Relaxed structures: monolayer PdS2 on NiAl(110)

The learned potential PET-MAD placed the sheet on the contact. DFT then relaxed the sheet and the contact's outer planes.

The sheet on a slab of the contact (Al40Ni40Pd6S12), relaxed in r2SCAN+rVV10:
98
Lattice="0 5.5261 0 -16.221 0 0 0 0 26.2205" pbc="T T F"
Al -12.166 0 6.995
Al -8.111 0 6.995
Al -4.055 0 6.995
Al 0 0 6.995
Al -12.166 2.763 6.995
Al -8.111 2.763 6.995
Al -4.055 2.763 6.995
Al 0 2.763 6.995
Ni -14.193 1.381 7.203
Ni -10.138 1.381 7.203
Ni -6.083 1.381 7.203
Ni -2.028 1.381 7.203
Ni -14.193 4.145 7.203
Ni -10.138 4.145 7.203
Ni -6.083 4.145 7.203
Ni -2.028 4.145 7.203
Al -14.193 0 9.148
Al -10.138 0 9.148
Al -6.083 0 9.148
Al -2.028 0 9.148
Ni -12.166 1.381 9.15
Ni -8.111 1.381 9.15
Ni -4.055 1.381 9.15
Ni 0 1.381 9.15
Al -14.193 2.763 9.148
Al -10.138 2.763 9.148
Al -6.083 2.763 9.148
Al -2.028 2.763 9.148
Ni -12.166 4.145 9.15
Ni -8.111 4.145 9.15
Ni -4.055 4.145 9.15
Ni 0 4.145 9.15
Al -12.166 0 11.205
Al -8.111 0 11.205
Al -4.055 0 11.205
Al 0 0 11.205
Ni -14.193 1.381 11.179
Ni -10.138 1.381 11.179
Ni -6.083 1.381 11.179
Ni -2.028 1.381 11.179
Al -12.166 2.763 11.205
Al -8.111 2.763 11.205
Al -4.055 2.763 11.205
Al 0 2.763 11.205
Ni -14.193 4.145 11.179
Ni -10.138 4.145 11.179
Ni -6.083 4.145 11.179
Ni -2.028 4.145 11.179
Al -14.193 0 13.224
Al -10.138 0 13.224
Al -6.083 0 13.224
Al -2.028 0 13.224
Al -14.193 2.763 13.224
Al -10.138 2.763 13.224
Al -6.083 2.763 13.224
Al -2.028 2.763 13.224
Ni -12.166 1.381 13.269
Ni -8.111 1.381 13.269
Ni -4.055 1.381 13.269
Ni 0 1.381 13.269
Ni -12.166 4.145 13.269
Ni -8.111 4.145 13.269
Ni -4.055 4.145 13.269
Ni 0 4.145 13.269
Ni -10.17 1.379 15.145
Ni -14.152 4.142 15.143
Al -12.125 0.004 15.242
Ni -6.045 1.39 15.2
Al -12.196 2.768 15.245
Ni -2.052 4.152 15.198
Al -16.196 0.009 15.294
Al -4.048 0.021 15.336
Ni -14.148 1.339 15.325
Ni -2.046 1.386 15.262
Al -16.131 2.747 15.319
Al -8.123 2.772 15.295
Al -4.051 2.784 15.336
Ni -10.17 4.1 15.326
Ni -6.052 4.15 15.262
Al -8.188 5.511 15.319
S -7.409 1.316 17.085
S -0.684 4.077 17.085
S -13.057 0.87 17.324
S -11.236 3.639 17.325
S -1.967 1.393 17.48
S -6.122 4.158 17.481
Pd -10.709 0.304 17.811
Pd -5.288 0.765 17.839
Pd -13.587 3.063 17.796
Pd -2.802 3.527 17.841
Pd -16.12 0.535 18.09
Pd -8.183 3.3 18.103
S -3.211 0.144 18.649
S -4.878 2.907 18.65
S -10.216 2.358 18.703
S -14.087 5.114 18.691
S -15.287 2.367 19.237
S -9.01 5.134 19.253

The sheet on a slab of the contact (Al48Ni48Pd6S12), relaxed in r2SCAN+rVV10:
114
Lattice="0 5.5261 0 -16.221 0 0 0 0 28.2677" pbc="T T F"
Al -14.193 0 6.99
Al -10.138 0 6.99
Al -6.083 0 6.99
Al -2.028 0 6.99
Al -14.193 2.763 6.99
Al -10.138 2.763 6.99
Al -6.083 2.763 6.99
Al -2.028 2.763 6.99
Ni -12.166 1.381 7.2
Ni -8.111 1.381 7.2
Ni -4.055 1.381 7.2
Ni 0 1.381 7.2
Ni -12.166 4.145 7.2
Ni -8.111 4.145 7.2
Ni -4.055 4.145 7.2
Ni 0 4.145 7.2
Al -12.166 0 9.144
Al -8.111 0 9.144
Al -4.055 0 9.144
Al 0 0 9.144
Ni -14.193 1.381 9.146
Ni -10.138 1.381 9.146
Ni -6.083 1.381 9.146
Ni -2.028 1.381 9.146
Al -12.166 2.763 9.144
Al -8.111 2.763 9.144
Al -4.055 2.763 9.144
Al 0 2.763 9.144
Ni -14.193 4.145 9.146
Ni -10.138 4.145 9.146
Ni -6.083 4.145 9.146
Ni -2.028 4.145 9.146
Al -14.193 0 11.191
Al -10.138 0 11.191
Al -6.083 0 11.191
Al -2.028 0 11.191
Ni -12.166 1.381 11.179
Ni -8.111 1.381 11.179
Ni -4.055 1.381 11.179
Ni 0 1.381 11.179
Al -14.193 2.763 11.191
Al -10.138 2.763 11.191
Al -6.083 2.763 11.191
Al -2.028 2.763 11.191
Ni -12.166 4.145 11.179
Ni -8.111 4.145 11.179
Ni -4.055 4.145 11.179
Ni 0 4.145 11.179
Al -12.166 0 13.24
Al -8.111 0 13.24
Al -4.055 0 13.24
Al 0 0 13.24
Ni -14.193 1.381 13.231
Ni -10.138 1.381 13.231
Ni -6.083 1.381 13.231
Ni -2.028 1.381 13.231
Al -12.166 2.763 13.24
Al -8.111 2.763 13.24
Al -4.055 2.763 13.24
Al 0 2.763 13.24
Ni -14.193 4.145 13.231
Ni -10.138 4.145 13.231
Ni -6.083 4.145 13.231
Ni -2.028 4.145 13.231
Al -14.193 0 15.264
Al -10.138 0 15.264
Al -6.083 0 15.264
Al -2.028 0 15.264
Ni -12.166 1.381 15.308
Ni -8.111 1.381 15.308
Ni -4.055 1.381 15.308
Ni 0 1.381 15.308
Al -14.193 2.763 15.264
Al -10.138 2.763 15.264
Al -6.083 2.763 15.264
Al -2.028 2.763 15.264
Ni -12.166 4.145 15.308
Ni -8.111 4.145 15.308
Ni -4.055 4.145 15.308
Ni 0 4.145 15.308
Ni -10.175 1.377 17.177
Ni -6.048 1.389 17.233
Ni -14.155 4.141 17.176
Ni -2.061 4.152 17.233
Al -16.201 0.009 17.335
Al -12.128 0.003 17.286
Ni -2.053 1.383 17.297
Al -12.202 2.766 17.286
Al -8.13 2.772 17.333
Ni -6.056 4.146 17.297
Al -4.054 0.02 17.38
Ni -14.156 1.338 17.359
Al -16.135 2.745 17.357
Al -4.055 2.783 17.379
Ni -10.176 4.1 17.359
Al -8.196 5.507 17.357
S -7.411 1.308 19.114
S -0.696 4.071 19.116
S -13.069 0.848 19.367
S -11.254 3.611 19.363
S -1.976 1.39 19.52
S -6.13 4.153 19.52
Pd -10.723 0.279 19.836
Pd -13.6 3.042 19.835
Pd -5.296 0.762 19.879
Pd -2.81 3.525 19.88
Pd -16.131 0.522 20.13
Pd -8.194 3.285 20.131
S -3.22 0.143 20.689
S -10.224 2.33 20.732
S -4.888 2.906 20.689
S -14.102 5.093 20.732
S -15.3 2.354 21.278
S -9.025 5.118 21.279
